Relaxed structures from a DFT study of interstitial H in amorphous In-Ga-Zn oxide (In:Ga:Zn = 1:3:2)

They can include metastable forms and reference structures, such as a clean host or a free molecule. Learned potentials proposed many of the starting structures, and made any amorphous part.

A periodic cell (Ga36HIn12O96Zn24, charge -1), relaxed in r2SCAN:
169
Lattice="12.7676 0 0 0 12.7676 0 0 0 12.7676" pbc="T T T"
In 2.931 2.374 0.012
Ga 2.442 5.872 0.022
O 8.832 6.571 0.088
O 11.316 0.324 0.382
O 3.541 4.407 0.37
Ga 7.211 7.396 0.421
Ga 9.041 3.819 0.461
In 12.357 4.361 0.646
O 5.715 6.272 0.587
O 4.293 9.008 0.737
O 7.224 9.372 0.765
O 0.485 8.512 0.981
Zn 9.435 0.249 1.061
O 6.625 0.789 1.071
Ga 2.385 9.149 1.097
Ga 11.748 9.535 1.149
Ga 8.835 10.206 1.11
O 11.601 6.362 1.225
Ga 12.51 1.393 1.287
O 8.986 2.102 1.357
O 2.513 7.248 1.436
O 10.044 8.849 1.396
O 6.499 3.761 1.498
Zn 2.441 12.293 1.614
Ga 5.462 12.313 1.639
O 1.221 5.176 1.716
Zn 4.388 7.005 1.905
Zn 5.648 9.544 1.947
Ga 7.243 2.2 2.028
Ga 0.539 6.936 2.026
O 2.568 2.566 2.128
O 11.815 2.902 2.108
O 9.475 4.565 2.111
In 9.621 6.686 2.137
O 0.802 0.366 2.381
O 7.501 7.056 2.386
O 2.289 10.492 2.381
O 9.031 11.498 2.444
Ga 2.682 4.32 2.556
Zn 6.326 5.261 2.637
O 4.053 0.093 2.671
O 11.873 10.328 2.793
O 4.208 5.316 3.039
O 5.939 11.119 2.977
Ga 10.363 3.298 3.289
O 5.222 8.22 3.315
Zn 2.043 1.546 3.684
In 0.797 11.294 3.665
O 7.016 1.677 3.767
O 0.213 7.606 3.761
Zn 11.304 8.616 3.896
Zn 10.407 11.464 3.868
Zn 7.59 11.091 3.955
O 10.377 1.505 4.105
H 8.827 3.25 4.108
O 9.983 7.193 4.117
Ga 6.87 7.634 4.109
O 1.844 4.683 4.241
Ga 4.137 11.989 4.341
O 6.648 5.796 4.508
O 11.35 4.314 4.608
O 7.777 9.191 4.568
Ga 8.608 1.522 4.739
Zn 3.428 5.804 4.739
O 2.302 12.513 4.691
Zn 5.416 1.806 4.8
O 2.914 7.656 4.779
O 12.022 12.129 4.828
Ga 4.354 8.744 4.893
O 3.591 2.361 5.037
Ga 0.362 3.988 4.999
O 8.686 12.293 4.994
O 0.745 2.147 5.196
Ga 1.224 8.146 5.213
O 10.649 9.895 5.195
O 3.786 10.402 5.258
Zn 10.085 5.714 5.409
O 5.457 12.712 5.441
O 1.004 9.994 5.503
In 11.705 1.19 5.69
O 5.704 7.981 5.859
Ga 6.924 4.835 6.031
In 9.151 8.797 6.072
O 8.694 4.551 6.16
O 5.814 3.313 6.281
Zn 2.362 1.188 6.367
Ga 3.904 3.469 6.522
Ga 2.349 11.029 6.532
O 8.462 1.645 6.627
O 3.442 5.266 6.613
In 11.931 10.905 6.588
O 0.474 4.606 6.794
O 9.919 7.102 6.863
O 1.01 7.401 6.884
Ga 8.788 12.281 6.853
O 3.348 12.452 7.149
O 10.604 12.572 7.21
Ga 1.807 5.801 7.337
O 0.792 12.168 7.344
Ga 5.201 12.367 7.309
O 11.32 2.345 7.38
Zn 9.374 3.297 7.441
O 8.865 10.348 7.515
Zn 6.797 2.014 7.615
O 6.358 5.703 7.604
Ga 5.779 7.453 7.579
O 7.18 12.228 7.732
O 2.888 2.588 7.759
O 5.275 10.545 7.941
Ga 12.159 3.836 8.026
O 11.776 9.515 8.07
O 2.378 9.895 8.072
Zn 0.764 8.76 8.348
O 5.351 1.135 8.434
O 10.507 4.638 8.434
O 7.07 8.486 8.43
Ga 7.11 10.422 8.38
O 4.293 7.673 8.624
Zn 10.884 0.921 8.847
In 10.101 6.696 8.843
Ga 4.008 9.516 8.832
O 7.612 3.303 8.927
O 1.885 5.767 9.148
Zn 10.237 10.036 9.085
Ga 1.214 12.279 9.13
Ga 6.881 4.993 9.266
In 3.775 1.813 9.541
O 12.64 3.721 9.786
Zn 3.766 6.071 9.77
O 8.207 6.145 9.775
O 2.86 12.65 9.849
O 12.694 0.813 9.947
O 9.545 8.46 9.954
O 10.168 11.884 9.96
O 9.995 2.18 10.061
Ga 7.784 7.953 10.08
O 0.769 8.145 10.216
O 7.438 10.605 10.234
O 0.425 11.053 10.231
O 5.353 4.978 10.277
Zn 10.759 3.996 10.362
Ga 0.585 6.297 10.383
O 11.462 6.276 10.408
Ga 8.245 2.437 10.483
O 4.404 9.863 10.608
Ga 0.63 2.369 10.733
O 2.393 2.71 10.748
O 7.594 0.753 10.832
Ga 8.533 11.945 10.832
Ga 0.588 9.556 11.328
O 6.557 8.078 11.436
In 11.72 12.105 11.388
O 3.247 6.832 11.452
In 3.39 11.503 11.517
O 4.872 2.283 11.632
Zn 4.502 8.171 11.739
Zn 6.267 10.133 11.743
O 7.778 3.615 11.844
Zn 6.042 0.828 11.97
O 0.841 5.457 11.967
Zn 10.575 6.457 12.104
O 10.568 4.279 12.248
O 11.803 10.154 12.2
In 5.593 4.307 12.331
O 2.063 10.08 12.276
O 0.484 2.452 12.622
O 8.974 11.539 12.571
O 5.314 11.714 12.567
O 2.721 0.297 12.712

A periodic cell (Ga36HIn12O96Zn24, charge -1), relaxed in HSE06:
169
Lattice="12.7676 0 0 0 12.7676 0 0 0 12.7676" pbc="T T T"
In 2.949 2.37 0.004
Ga 2.435 5.873 0.014
O 8.846 6.605 0.084
O 11.325 0.33 0.367
O 3.533 4.408 0.357
Ga 7.217 7.396 0.415
Ga 9.061 3.797 0.45
In 12.36 4.363 0.646
O 5.721 6.277 0.583
O 4.289 8.998 0.756
O 7.242 9.36 0.756
O 0.483 8.514 0.982
Zn 9.451 0.241 1.064
O 6.591 0.813 1.09
Ga 2.38 9.152 1.104
Ga 8.844 10.2 1.104
O 11.605 6.358 1.221
Ga 11.757 9.542 1.163
Ga 12.509 1.4 1.276
O 8.973 2.093 1.343
O 2.501 7.248 1.426
O 10.059 8.858 1.406
O 6.489 3.765 1.496
Zn 2.44 12.311 1.629
Ga 5.472 12.302 1.648
O 1.22 5.178 1.704
Zn 4.38 7.014 1.899
Zn 5.669 9.526 1.943
Ga 7.242 2.214 2.03
Ga 0.539 6.936 2.021
O 2.585 2.567 2.114
O 11.801 2.904 2.091
O 9.482 4.568 2.083
In 9.619 6.68 2.124
O 0.794 0.376 2.377
O 7.502 7.052 2.387
O 2.258 10.499 2.375
O 9.056 11.486 2.44
Ga 2.684 4.322 2.534
Zn 6.323 5.269 2.632
O 4.062 0.052 2.688
O 11.888 10.329 2.806
O 5.996 11.104 2.941
O 4.196 5.323 3.028
Ga 10.361 3.313 3.289
O 5.229 8.22 3.324
Zn 2.026 1.569 3.681
In 0.797 11.305 3.673
O 7.027 1.716 3.777
O 0.226 7.611 3.757
Zn 11.306 8.603 3.898
Zn 7.616 11.061 3.948
Zn 10.422 11.447 3.872
O 10.367 1.518 4.119
H 8.835 3.275 4.082
O 9.995 7.175 4.092
Ga 6.872 7.627 4.112
O 1.833 4.669 4.217
Ga 4.102 12.009 4.375
O 6.645 5.797 4.514
O 11.354 4.32 4.6
O 7.793 9.165 4.59
Ga 8.605 1.509 4.742
Zn 3.394 5.807 4.724
O 2.283 12.536 4.686
Zn 5.418 1.814 4.806
O 2.917 7.666 4.788
O 12.026 12.136 4.838
Ga 4.358 8.749 4.894
O 3.587 2.36 5.042
Ga 0.358 3.992 4.998
O 8.684 12.289 4.994
O 0.726 2.155 5.192
Ga 1.228 8.156 5.211
O 10.661 9.887 5.204
O 3.774 10.402 5.254
Zn 10.073 5.716 5.405
O 5.441 12.722 5.445
O 1.009 10.001 5.507
In 11.696 1.197 5.68
O 5.699 7.99 5.865
Ga 6.914 4.839 6.036
In 9.166 8.808 6.088
O 8.68 4.554 6.165
O 5.801 3.32 6.288
Zn 2.368 1.176 6.362
Ga 3.891 3.466 6.521
O 8.45 1.643 6.623
O 3.413 5.253 6.599
In 11.935 10.919 6.588
Ga 2.345 11.007 6.561
O 0.469 4.605 6.793
Ga 8.786 12.28 6.849
O 9.914 7.111 6.866
O 1.008 7.404 6.876
O 3.35 12.434 7.138
O 10.599 12.572 7.207
Ga 1.794 5.804 7.337
Ga 5.202 12.36 7.312
O 11.321 2.341 7.368
Zn 9.37 3.296 7.437
O 0.8 12.146 7.365
O 8.862 10.349 7.514
Zn 6.784 2.023 7.62
O 6.349 5.707 7.606
Ga 5.783 7.461 7.579
O 7.178 12.219 7.718
O 2.899 2.569 7.759
Ga 12.155 3.828 8.017
O 5.277 10.546 7.955
O 11.782 9.541 8.065
O 2.388 9.876 8.086
O 5.346 1.121 8.439
O 10.514 4.638 8.422
O 7.067 8.492 8.435
Zn 0.757 8.759 8.353
Ga 7.112 10.425 8.383
O 4.308 7.678 8.633
Zn 10.892 0.921 8.846
In 10.086 6.68 8.838
Ga 4.018 9.514 8.846
O 7.591 3.305 8.934
O 1.872 5.782 9.145
Zn 10.235 10.033 9.082
Ga 1.208 12.268 9.149
Ga 6.868 4.995 9.267
In 3.764 1.784 9.532
O 12.642 3.693 9.77
Zn 3.762 6.079 9.774
O 8.197 6.145 9.761
O 9.541 8.447 9.932
O 2.859 12.63 9.858
O 12.695 0.803 9.959
O 9.976 2.192 10.032
O 10.171 11.883 9.975
Ga 7.783 7.949 10.075
O 0.747 8.152 10.227
O 7.447 10.618 10.23
O 5.357 4.986 10.292
O 0.423 11.054 10.253
Zn 10.771 3.989 10.353
Ga 0.577 6.308 10.384
O 11.457 6.27 10.391
Ga 8.237 2.441 10.481
O 4.406 9.868 10.62
Ga 0.631 2.36 10.736
O 2.397 2.67 10.747
O 7.599 0.759 10.845
Ga 8.535 11.953 10.838
Ga 0.593 9.56 11.344
O 6.563 8.082 11.432
In 11.718 12.096 11.391
O 3.244 6.835 11.454
In 3.399 11.502 11.532
O 4.875 2.294 11.636
Zn 6.275 10.137 11.735
O 7.79 3.615 11.845
Zn 4.502 8.171 11.752
Zn 6.045 0.839 11.986
O 0.835 5.463 11.961
Zn 10.588 6.447 12.104
O 10.582 4.274 12.242
O 11.819 10.167 12.221
In 5.59 4.311 12.336
O 2.076 10.075 12.277
O 0.483 2.457 12.619
O 8.969 11.538 12.573
O 5.32 11.713 12.574
O 2.754 0.297 12.723

A periodic cell (Ga36HIn12O96Zn24, charge -1), relaxed in r2SCAN:
169
Lattice="12.7676 0 0 0 12.7676 0 0 0 12.7676" pbc="T T T"
O 8.773 6.571 0.17
O 11.27 0.322 0.371
O 3.525 4.377 0.387
Ga 7.164 7.464 0.497
Ga 8.835 3.792 0.596
In 12.322 4.342 0.61
O 5.694 6.289 0.588
O 4.264 8.996 0.765
O 0.439 8.471 0.944
O 7.121 9.423 0.918
Zn 9.297 0.267 1.004
Ga 2.335 9.123 1.037
Ga 11.715 9.519 1.11
Ga 8.767 10.205 1.143
O 6.716 0.539 1.17
Ga 12.548 1.331 1.21
O 11.56 6.318 1.264
O 8.886 2.074 1.411
O 6.771 3.825 1.417
O 2.487 7.212 1.403
O 10.009 8.862 1.425
Zn 2.677 12.285 1.558
O 1.185 5.13 1.717
Ga 5.06 12.709 1.798
Zn 4.393 7.104 1.901
Ga 0.524 6.903 1.999
Zn 5.471 9.851 1.964
Ga 7.073 2.108 2.111
O 11.917 2.845 2.106
O 2.72 2.564 2.164
In 9.602 6.672 2.181
O 0.899 0.375 2.304
O 9.448 4.517 2.299
O 2.268 10.466 2.3
O 7.489 7.043 2.421
H 4.232 2.159 2.544
Ga 2.711 4.37 2.5
O 8.954 11.493 2.488
Zn 6.335 5.255 2.626
O 11.894 10.34 2.745
O 5.096 1.716 2.771
O 4.247 5.349 3.005
O 5.64 11.376 3.208
Ga 10.573 3.395 3.251
O 5.233 8.35 3.294
In 0.852 11.337 3.57
Zn 2.005 1.563 3.668
O 0.231 7.608 3.731
Zn 11.34 8.621 3.842
Zn 10.415 11.385 3.79
Zn 7.501 11.146 3.934
O 7.279 2.177 3.962
Ga 6.847 7.675 4.095
O 1.908 4.684 4.22
O 9.982 7.235 4.151
O 10.238 1.89 4.304
O 2.583 12.541 4.327
O 6.623 5.809 4.515
O 7.765 9.249 4.532
O 11.467 4.43 4.562
Ga 4.315 11.904 4.574
Zn 3.492 5.773 4.739
O 12.017 12.201 4.72
Zn 5.449 1.896 4.766
O 2.93 7.625 4.756
Ga 8.576 1.427 4.925
Ga 4.363 8.709 4.905
Ga 0.445 4.004 5.013
O 8.692 12.292 5.028
O 3.569 2.408 5.143
O 10.682 9.901 5.149
O 0.756 2.136 5.175
Ga 1.246 8.163 5.168
Zn 10.102 5.707 5.404
O 1.038 10.034 5.446
O 3.805 10.334 5.404
O 5.609 0.048 5.535
In 11.7 1.215 5.691
O 5.748 7.979 5.848
O 8.756 4.35 5.923
Ga 6.994 4.792 5.979
In 9.177 8.775 5.99
O 5.838 3.327 6.343
Zn 2.448 1.252 6.385
In 11.961 10.926 6.513
Ga 3.943 3.502 6.599
O 3.469 5.298 6.635
Ga 2.359 10.953 6.612
O 8.485 1.584 6.783
O 0.516 4.587 6.811
O 1.004 7.41 6.835
O 9.795 7.046 6.859
Ga 8.812 12.213 6.908
O 3.4 12.437 6.96
O 10.642 12.56 7.181
Ga 1.821 5.831 7.331
O 0.837 12.144 7.302
O 11.36 2.341 7.393
Zn 9.376 3.3 7.449
Ga 5.246 12.375 7.384
O 8.878 10.299 7.474
O 6.519 5.688 7.577
Ga 5.835 7.395 7.553
Zn 6.785 2.036 7.661
O 2.933 2.603 7.834
O 7.21 12.18 7.798
Ga 12.161 3.85 8.04
O 11.767 9.517 7.981
O 5.269 10.542 7.969
O 2.369 9.831 8.101
Zn 0.721 8.729 8.324
O 10.5 4.647 8.393
Ga 7.118 10.371 8.374
O 5.375 1.114 8.504
O 4.303 7.597 8.537
O 7.054 8.46 8.464
Zn 10.876 0.927 8.845
In 10.064 6.683 8.849
Ga 4.023 9.431 8.81
O 7.656 3.318 8.923
O 1.853 5.786 9.142
Zn 10.263 10.035 9.053
Ga 1.173 12.297 9.119
Ga 6.913 4.993 9.292
In 3.8 1.8 9.599
Zn 3.761 6.054 9.743
O 2.865 12.627 9.729
O 12.627 3.745 9.806
O 8.203 6.169 9.842
O 12.699 0.826 9.922
O 9.58 8.459 9.935
O 10.172 11.89 9.934
O 10.022 2.208 10.056
Ga 7.805 8 10.124
O 5.345 4.946 10.244
O 0.643 8.106 10.178
O 7.519 10.524 10.211
O 0.375 11.044 10.179
Zn 10.746 4.014 10.43
O 11.39 6.178 10.448
Ga 0.526 6.258 10.377
Ga 8.27 2.431 10.492
O 4.342 9.755 10.574
Ga 0.645 2.374 10.712
O 2.407 2.742 10.747
Ga 8.539 11.913 10.832
O 7.651 0.748 10.88
Ga 0.551 9.54 11.276
O 3.268 6.801 11.432
In 3.349 11.501 11.448
In 11.709 12.101 11.39
O 6.592 8.148 11.495
Zn 6.197 10.172 11.644
O 4.89 2.245 11.737
O 7.748 3.639 11.785
Zn 4.499 8.158 11.768
Zn 6.091 0.753 12.044
O 0.825 5.459 11.971
Zn 10.466 6.38 12.128
O 2.054 10.009 12.188
O 11.783 10.142 12.167
O 5.286 11.757 12.205
In 5.606 4.308 12.32
O 10.441 4.25 12.356
O 2.389 0.266 12.561
O 0.464 2.474 12.592
O 9.002 11.491 12.569
In 2.918 2.304 12.76
Ga 2.449 5.854 12.76

A periodic cell (Ga36HIn12O96Zn24, charge -1), relaxed in HSE06:
169
Lattice="12.7676 0 0 0 12.7676 0 0 0 12.7676" pbc="T T T"
O 8.79 6.615 0.174
O 11.287 0.323 0.358
O 3.518 4.383 0.378
Ga 7.172 7.475 0.509
Ga 8.857 3.77 0.591
In 12.331 4.343 0.606
O 5.698 6.306 0.571
O 4.258 8.998 0.78
O 0.441 8.471 0.948
Zn 9.317 0.253 1.01
Ga 2.335 9.126 1.045
O 7.144 9.396 0.972
Ga 11.73 9.528 1.121
Ga 8.777 10.194 1.149
O 6.697 0.545 1.18
Ga 12.557 1.336 1.199
O 11.564 6.311 1.265
O 8.878 2.061 1.4
O 6.76 3.822 1.418
O 2.483 7.214 1.397
O 10.033 8.871 1.447
Zn 2.669 12.285 1.556
O 1.187 5.135 1.703
Ga 5.057 12.723 1.831
Zn 4.392 7.104 1.899
Ga 0.524 6.904 1.996
Zn 5.483 9.844 1.968
Ga 7.072 2.112 2.108
O 2.731 2.564 2.148
O 11.911 2.847 2.087
In 9.602 6.661 2.177
O 0.892 0.382 2.307
O 9.457 4.506 2.284
O 2.246 10.471 2.3
O 7.49 7.011 2.432
H 4.233 2.159 2.549
Ga 2.714 4.368 2.477
O 8.966 11.483 2.49
Zn 6.336 5.248 2.636
O 5.093 1.726 2.784
O 11.911 10.35 2.751
O 4.239 5.351 2.995
Ga 10.585 3.398 3.247
O 5.644 11.372 3.223
O 5.238 8.343 3.305
In 0.855 11.349 3.575
Zn 2.003 1.569 3.659
O 0.239 7.614 3.727
Zn 11.339 8.614 3.835
Zn 10.43 11.376 3.79
Zn 7.513 11.127 3.933
O 7.281 2.171 3.956
O 9.991 7.22 4.134
Ga 6.848 7.664 4.096
O 1.895 4.668 4.194
O 10.235 1.901 4.308
O 2.58 12.544 4.336
O 6.615 5.807 4.531
O 7.775 9.226 4.547
O 11.468 4.426 4.559
Ga 4.309 11.896 4.577
Zn 3.454 5.774 4.723
O 12.022 12.208 4.73
Zn 5.447 1.9 4.77
O 2.93 7.633 4.767
Ga 8.574 1.429 4.924
Ga 4.368 8.705 4.911
Ga 0.443 4.002 5.011
O 8.688 12.298 5.024
O 3.562 2.412 5.144
O 0.739 2.138 5.162
Ga 1.247 8.17 5.166
O 10.693 9.896 5.151
Zn 10.098 5.712 5.41
O 1.04 10.039 5.444
O 3.805 10.328 5.404
O 5.581 0.057 5.542
In 11.693 1.222 5.681
O 8.743 4.368 5.948
O 5.747 7.982 5.857
Ga 6.983 4.797 5.993
In 9.193 8.782 5.992
O 5.826 3.333 6.349
Zn 2.466 1.237 6.37
In 11.963 10.938 6.508
Ga 3.932 3.503 6.595
O 3.439 5.287 6.622
Ga 2.357 10.943 6.616
O 8.475 1.587 6.778
O 0.51 4.584 6.808
O 0.998 7.41 6.827
O 9.81 7.066 6.865
Ga 8.811 12.216 6.897
O 3.395 12.421 6.972
O 10.636 12.562 7.174
Ga 1.805 5.833 7.33
O 0.838 12.127 7.313
O 11.362 2.337 7.381
Ga 5.242 12.366 7.384
Zn 9.372 3.298 7.455
O 8.877 10.301 7.461
O 6.504 5.69 7.589
Ga 5.839 7.402 7.558
Zn 6.772 2.04 7.665
O 2.942 2.587 7.826
O 7.206 12.172 7.772
Ga 12.158 3.842 8.034
O 11.776 9.549 7.978
O 5.271 10.541 7.983
O 2.375 9.818 8.097
Zn 0.715 8.732 8.322
O 10.509 4.65 8.383
Ga 7.125 10.374 8.361
O 5.371 1.098 8.513
O 4.312 7.6 8.542
O 7.051 8.466 8.471
Zn 10.884 0.928 8.844
In 10.05 6.67 8.847
Ga 4.023 9.428 8.812
O 7.632 3.319 8.936
Zn 10.258 10.033 9.044
O 1.839 5.799 9.139
Ga 1.165 12.285 9.123
Ga 6.9 4.995 9.3
In 3.782 1.769 9.577
Zn 3.755 6.064 9.749
O 2.853 12.612 9.736
O 12.629 3.718 9.794
O 8.193 6.173 9.833
O 12.701 0.817 9.928
O 9.577 8.449 9.915
O 10.179 11.891 9.95
O 10.004 2.225 10.024
Ga 7.806 8 10.124
O 0.629 8.116 10.184
O 7.538 10.544 10.188
O 0.38 11.046 10.198
O 5.35 4.961 10.268
Zn 10.76 4.011 10.426
O 11.386 6.177 10.435
Ga 0.52 6.273 10.379
Ga 8.264 2.436 10.495
O 4.325 9.745 10.577
Ga 0.652 2.363 10.713
O 2.416 2.707 10.742
Ga 8.548 11.918 10.843
O 7.667 0.753 10.897
Ga 0.558 9.543 11.287
O 3.261 6.808 11.435
In 11.714 12.092 11.39
O 6.609 8.182 11.501
Zn 6.162 10.191 11.55
In 3.34 11.505 11.457
O 4.899 2.263 11.759
O 7.762 3.64 11.795
Zn 4.508 8.148 11.791
O 0.819 5.468 11.967
Zn 6.091 0.756 12.051
Zn 10.483 6.377 12.137
O 2.058 10.012 12.196
O 11.798 10.15 12.183
O 5.279 11.764 12.157
In 5.607 4.312 12.331
O 10.455 4.25 12.355
O 2.396 0.276 12.56
O 0.462 2.48 12.585
O 8.999 11.48 12.575
In 2.943 2.301 12.751
Ga 2.443 5.858 12.755

A periodic cell (Ga36In12O96Zn24), relaxed in r2SCAN:
168
Lattice="12.7676 0 0 0 12.7676 0 0 0 12.7676" pbc="T T T"
Ga 2.486 5.883 0.027
In 3.148 2.312 0.172
O 8.774 6.463 0.2
O 11.041 0.438 0.271
O 3.601 4.411 0.434
O 3.553 0.185 0.52
O 5.604 6.467 0.461
Ga 7.213 7.436 0.483
O 4.195 9.364 0.522
Ga 8.879 3.832 0.634
In 12.389 4.338 0.669
O 6.988 0.639 0.922
O 0.463 8.462 0.938
O 7.134 9.37 0.894
Zn 9.11 0.323 0.961
Ga 2.346 9.162 1.02
Ga 11.689 9.459 1.123
Ga 8.767 10.205 1.104
Ga 12.342 1.339 1.208
O 11.578 6.328 1.313
O 6.75 3.898 1.407
O 2.618 7.293 1.399
O 9.965 8.816 1.354
Ga 5.308 12.733 1.436
O 8.924 2.175 1.563
O 1.253 5.23 1.737
Zn 2.373 12.252 1.777
Zn 5.456 9.729 1.885
Ga 0.523 6.941 2.039
Zn 4.431 6.906 2.003
O 0.579 0.098 2.066
Ga 7.012 2.144 2.09
O 2.407 2.582 2.13
O 11.891 2.871 2.162
In 9.604 6.699 2.207
O 9.408 4.583 2.365
O 7.451 7.005 2.427
O 2.229 10.375 2.403
O 5.17 1.521 2.499
Ga 2.708 4.338 2.53
O 8.871 11.471 2.466
Zn 6.503 5.149 2.795
O 11.785 10.252 2.776
O 5.484 11.424 2.867
O 4.273 5.247 3.087
O 5.188 8.316 3.242
Ga 10.509 3.401 3.265
In 0.714 11.262 3.57
Zn 2.262 1.739 3.833
O 0.222 7.621 3.773
Zn 10.315 11.383 3.822
O 2.666 12.586 3.833
Zn 11.314 8.606 3.922
Zn 7.414 11.195 3.9
O 7.206 2.289 3.975
Ga 6.826 7.689 4.094
O 9.933 7.255 4.186
O 10.189 1.909 4.333
O 1.911 4.594 4.255
Ga 4.275 11.868 4.372
Zn 5.354 1.784 4.497
O 7.703 9.296 4.511
O 11.451 4.411 4.597
O 6.669 5.819 4.583
O 11.989 12.196 4.734
Zn 3.477 5.706 4.801
O 2.91 7.566 4.774
Ga 8.504 1.498 4.931
Ga 4.309 8.695 4.857
O 8.653 12.342 4.975
Ga 0.42 3.979 5.053
O 3.615 2.331 5.202
Ga 1.245 8.152 5.212
O 10.645 9.926 5.188
O 0.789 2.092 5.265
O 3.75 10.345 5.283
O 5.626 12.683 5.33
Zn 10.084 5.704 5.435
O 1.031 10.047 5.474
In 11.657 1.228 5.683
O 5.704 7.988 5.801
O 8.762 4.325 5.959
Ga 6.996 4.751 6.032
In 9.127 8.787 5.995
O 5.854 3.302 6.414
In 11.959 10.946 6.547
Zn 2.27 1.288 6.575
Ga 2.363 10.937 6.628
Ga 3.999 3.425 6.673
O 3.476 5.221 6.678
O 8.486 1.579 6.798
O 0.538 4.575 6.838
O 3.372 12.47 6.758
O 9.771 7.059 6.867
O 1.038 7.408 6.883
Ga 8.804 12.24 6.86
Ga 5.229 12.358 7.216
O 10.639 12.572 7.159
O 11.389 2.332 7.414
Ga 1.843 5.811 7.368
O 0.881 12.167 7.39
Zn 9.41 3.297 7.486
Ga 5.816 7.405 7.512
O 8.867 10.336 7.456
O 6.507 5.708 7.582
Zn 6.785 2 7.706
O 7.151 12.177 7.661
O 2.925 2.587 7.929
O 5.221 10.548 7.896
O 11.78 9.483 7.956
Ga 12.206 3.825 8.081
O 2.379 9.861 8.138
Ga 7.082 10.394 8.309
O 5.3 1.058 8.415
O 10.563 4.653 8.412
O 7.052 8.477 8.394
Zn 0.732 8.732 8.37
O 4.292 7.61 8.506
In 10.13 6.683 8.847
Ga 4.042 9.439 8.829
Zn 10.923 0.918 8.854
O 7.669 3.334 8.923
Zn 10.275 10.046 9.009
O 1.876 5.788 9.177
Ga 1.197 12.228 9.238
Ga 6.934 5.017 9.279
In 3.816 1.702 9.666
O 12.716 3.715 9.835
Zn 3.784 6.106 9.755
O 8.25 6.17 9.808
O 9.61 8.472 9.891
O 10.164 11.895 9.874
O 12.723 0.787 9.986
O 10.098 2.257 10.04
Ga 7.84 7.999 10.034
O 2.869 12.513 9.996
O 7.493 10.55 10.132
O 0.224 10.993 10.143
O 0.699 8.132 10.24
O 5.388 5.017 10.271
Ga 0.576 6.281 10.43
Ga 8.356 2.487 10.476
Zn 10.84 4.038 10.475
O 11.435 6.185 10.483
O 4.445 9.7 10.585
O 7.709 0.772 10.663
Ga 0.637 2.334 10.803
Ga 8.534 11.907 10.761
O 2.431 2.445 10.971
Ga 0.517 9.583 11.306
O 3.245 6.841 11.435
In 11.598 12.085 11.415
O 6.699 8.126 11.454
In 3.582 11.318 11.646
O 4.976 2.285 11.673
Zn 6.348 10.103 11.68
Zn 6.222 0.839 11.848
O 7.799 3.615 11.82
Zn 4.629 8.043 11.854
O 0.875 5.429 12
Zn 10.495 6.354 12.168
O 11.741 10.143 12.211
In 5.665 4.379 12.315
O 1.906 10.262 12.292
O 5.549 11.759 12.306
O 10.501 4.255 12.405
O 8.956 11.461 12.502
O 0.386 2.421 12.64
